Relaxed structures: C2/m Al2O3(100) on F-43m SiGe(110)

4 cells of Al2O3(100) on 3 of SiGe(110), with [001] along [001]; the film is strained by +1.0% and −1.4% in the plane and +0.4% along its normal. The learned potential PET-MAD placed the film on the substrate, for up to three pairs of terminations. DFT then relaxed up to 6 Å on each side of the interface, with the rest of the substrate held and the rest of the film rigid, and the same atoms of each slab alone.

The strained slab of C2/m Al2O3(100) alone (64 Al and 96 O atoms), relaxed in r2SCAN+rVV10:
160
Lattice="0 5.5305 0 -11.7319 0 0 0 0 34.56" pbc="T T F"
O -8.838 4.649 6.734
O -5.905 4.649 6.734
O -2.972 4.649 6.733
O -0.04 4.649 6.733
O -8.838 1.536 6.758
O -5.905 1.536 6.758
O -2.972 1.536 6.758
O -0.039 1.536 6.758
Al -10.305 0.323 6.982
Al -7.372 0.323 6.982
Al -4.439 0.323 6.982
Al -1.506 0.323 6.982
Al -8.838 3.098 7.597
Al -5.905 3.098 7.597
Al -2.972 3.098 7.597
Al -0.039 3.098 7.597
O -10.305 3.118 8.599
O -7.372 3.118 8.599
O -4.439 3.118 8.599
O -1.506 3.118 8.599
O -10.304 0.3 8.8
O -7.372 0.3 8.8
O -4.439 0.3 8.8
O -1.506 0.3 8.8
Al -8.838 0.335 9.752
Al -5.905 0.335 9.752
Al -2.972 0.335 9.752
Al -0.039 0.335 9.752
Al -10.305 3.02 10.49
Al -7.372 3.02 10.49
Al -4.439 3.02 10.49
Al -1.506 3.02 10.49
O -8.838 1.872 10.552
O -5.905 1.872 10.552
O -2.972 1.872 10.552
O -0.039 1.872 10.552
O -8.838 4.356 10.679
O -5.905 4.356 10.679
O -2.972 4.356 10.679
O -0.039 4.356 10.679
O -10.305 3.19 12.432
O -7.372 3.19 12.432
O -4.439 3.19 12.432
O -1.506 3.19 12.432
O -10.305 0.161 12.573
O -7.372 0.161 12.573
O -4.439 0.161 12.573
O -1.506 0.161 12.573
Al -8.838 4.534 12.601
Al -5.905 4.534 12.601
Al -2.973 4.534 12.601
Al -0.04 4.534 12.601
Al -10.305 1.694 13.404
Al -7.372 1.694 13.404
Al -4.439 1.694 13.404
Al -1.506 1.694 13.404
O -8.838 1.74 14.374
O -5.906 1.74 14.374
O -2.973 1.74 14.374
O -0.04 1.74 14.374
O -8.839 4.403 14.463
O -5.906 4.403 14.463
O -2.973 4.403 14.463
O -0.04 4.403 14.463
Al -10.305 4.45 15.432
Al -7.372 4.45 15.432
Al -4.439 4.45 15.432
Al -1.506 4.45 15.432
Al -8.839 1.61 16.236
Al -5.906 1.61 16.236
Al -2.973 1.61 16.236
Al -0.04 1.61 16.236
O -10.305 0.453 16.261
O -7.372 0.453 16.261
O -4.439 0.453 16.261
O -1.506 0.453 16.261
O -10.305 2.955 16.405
O -7.372 2.955 16.405
O -4.439 2.955 16.405
O -1.506 2.955 16.405
O -8.838 1.785 18.157
O -5.905 1.785 18.157
O -2.972 1.785 18.157
O -0.039 1.785 18.157
Al -10.305 3.129 18.325
Al -7.372 3.129 18.325
Al -4.439 3.129 18.325
Al -1.506 3.129 18.325
O -8.838 4.287 18.298
O -5.905 4.287 18.298
O -2.972 4.287 18.298
O -0.039 4.287 18.298
Al -8.838 0.289 19.129
Al -5.906 0.289 19.129
Al -2.973 0.289 19.129
Al -0.04 0.289 19.129
O -10.305 0.335 20.098
O -7.372 0.335 20.098
O -4.439 0.335 20.098
O -1.506 0.335 20.098
O -10.305 2.998 20.188
O -7.372 2.998 20.188
O -4.439 2.998 20.188
O -1.506 2.998 20.188
Al -8.839 3.045 21.157
Al -5.906 3.045 21.157
Al -2.973 3.045 21.157
Al -0.04 3.045 21.157
Al -10.305 0.205 21.961
Al -7.372 0.205 21.961
Al -4.439 0.205 21.961
Al -1.506 0.205 21.961
O -8.839 4.578 21.986
O -5.906 4.578 21.986
O -2.973 4.578 21.986
O -0.04 4.578 21.986
O -8.839 1.55 22.13
O -5.906 1.55 22.13
O -2.973 1.55 22.13
O -0.04 1.55 22.13
O -10.306 0.381 23.874
O -7.373 0.381 23.874
O -4.44 0.381 23.874
O -1.507 0.381 23.874
O -10.306 2.866 23.993
O -7.373 2.866 23.993
O -4.44 2.866 23.993
O -1.507 2.866 23.993
Al -8.839 1.718 24.07
Al -5.906 1.718 24.07
Al -2.973 1.718 24.07
Al -0.04 1.718 24.07
Al -10.306 4.402 24.799
Al -7.373 4.402 24.799
Al -4.44 4.402 24.799
Al -1.507 4.402 24.799
O -8.839 4.437 25.751
O -5.906 4.437 25.751
O -2.973 4.437 25.751
O -0.04 4.437 25.751
O -8.838 1.62 25.957
O -5.905 1.62 25.957
O -2.972 1.62 25.957
O -0.039 1.62 25.957
Al -10.305 1.638 26.961
Al -7.372 1.638 26.961
Al -4.439 1.638 26.961
Al -1.506 1.638 26.961
Al -8.839 4.414 27.571
Al -5.906 4.414 27.571
Al -2.973 4.414 27.571
Al -0.04 4.414 27.571
O -10.305 0.085 27.824
O -7.372 0.085 27.824
O -4.439 0.085 27.824
O -1.506 0.085 27.824
O -10.306 3.204 27.8
O -7.373 3.204 27.8
O -4.44 3.204 27.8
O -1.507 3.204 27.8
